Relaxed crystal structures

Tl2Hg2PdCl8 (C2/m), relaxed in r2SCAN+rVV10:
{"group": "C2/m", "cell": {"a": 11.287, "b": 6.633, "c": 9.571, "beta": 108.74}, "sites": [["Tl", "4i", 0.3983, 0, 0.1663], ["Hg", "4i", 0.134, 0, 0.4029], ["Pd", "2a", 0, 0, 0], ["Cl", "4i", 0.0849, 0, 0.6958], ["Cl", "4i", 0.3517, 0, 0.5068], ["Cl", "8j", 0.138, 0.2431, 0.1306]]}

Na4TlCl5 (I4/m), relaxed in r2SCAN+rVV10:
{"group": "I4/m", "cell": {"a": 9.087, "c": 5.859}, "sites": [["Tl", "2a", 0, 0, 0], ["Na", "8h", 0.1967, 0.3911, 0], ["Cl", "2b", 0, 0, 0.5], ["Cl", "8h", 0.3221, 0.1134, 0]]}

Tl3ScCl6 (P21/c), relaxed in r2SCAN+rVV10:
{"group": "P2_1/n", "cell": {"a": 6.919, "b": 8.126, "c": 10.359, "beta": 95.43}, "sites": [["Sc", "2a", 0, 0, 0], ["Tl", "2d", 0, 0, 0.5], ["Tl", "4e", 0.5472, 0.9135, 0.2471], ["Cl", "4e", 0.134, 0.0588, 0.2269], ["Cl", "4e", 0.6961, 0.1512, 0.0375], ["Cl", "4e", 0.1418, 0.2638, 0.93]]}

CsTl2ScCl6 (F-43m), relaxed in r2SCAN+rVV10:
{"group": "F-43m", "cell": {"a": 10.878}, "sites": [["Sc", "4a", 0, 0, 0], ["Tl", "4b", 0.5, 0.5, 0.5], ["Cs", "4c", 0.25, 0.25, 0.25], ["Tl", "4d", 0.75, 0.75, 0.75], ["Cl", "24f", 0.227, 0, 0]]}

Na4TlCl5 (C2/m), relaxed in r2SCAN+rVV10:
{"group": "C2/m", "cell": {"a": 13.515, "b": 4.005, "c": 10.118, "beta": 119.77}, "sites": [["Tl", "2a", 0, 0, 0], ["Na", "4i", 0.2037, 0, 0.7881], ["Na", "4i", 0.4063, 0, 0.6004], ["Cl", "4i", 0.2074, 0, 0.3211], ["Cl", "4i", 0.6144, 0, 0.8818], ["Cl", "2c", 0, 0, 0.5]]}

NaTlCl2 (Cmcm), relaxed in r2SCAN+rVV10:
{"group": "Cmcm", "cell": {"a": 4.169, "b": 23.436, "c": 4.323}, "sites": [["Tl", "4c", 0, 0.4408, 0.25], ["Cl", "4c", 0, 0.3095, 0.25], ["Na", "4c", 0, 0.1937, 0.25], ["Cl", "4c", 0, 0.0799, 0.25]]}

Na4TlCl5 (Cmcm), relaxed in r2SCAN+rVV10:
{"group": "Cmcm", "cell": {"a": 4.016, "b": 57.955, "c": 4.048}, "sites": [["Tl", "4c", 0, 0.4749, 0.25], ["Cl", "4c", 0, 0.4178, 0.25], ["Na", "4c", 0, 0.3695, 0.25], ["Cl", "4c", 0, 0.3215, 0.25], ["Na", "4c", 0, 0.2739, 0.25], ["Cl", "4c", 0, 0.2262, 0.25], ["Na", "4c", 0, 0.1787, 0.25], ["Cl", "4c", 0, 0.1312, 0.25], ["Na", "4c", 0, 0.0844, 0.25], ["Cl", "4c", 0, 0.0384, 0.25]]}

Na5Tl2Cl7 (Cmmm), relaxed in r2SCAN+rVV10:
{"group": "Cmmm", "cell": {"a": 4.126, "b": 40.729, "c": 4.072}, "sites": [["Tl", "4i", 0, 0.215, 0], ["Cl", "4i", 0, 0.1361, 0], ["Na", "4i", 0, 0.0678, 0], ["Cl", "2a", 0, 0, 0], ["Na", "2c", 0.5, 0, 0.5], ["Cl", "4j", 0, 0.4329, 0.5], ["Na", "4j", 0, 0.3665, 0.5], ["Cl", "4j", 0, 0.3012, 0.5]]}

Na5Tl2Cl7 (Cmmm), relaxed in r2SCAN:
{"group": "Cmmm", "cell": {"a": 4.158, "b": 41.19, "c": 4.122}, "sites": [["Tl", "4i", 0, 0.2134, 0], ["Cl", "4i", 0, 0.1351, 0], ["Na", "4i", 0, 0.0674, 0], ["Cl", "2a", 0, 0, 0], ["Na", "2c", 0.5, 0, 0.5], ["Cl", "4j", 0, 0.4333, 0.5], ["Na", "4j", 0, 0.3672, 0.5], ["Cl", "4j", 0, 0.3021, 0.5]]}
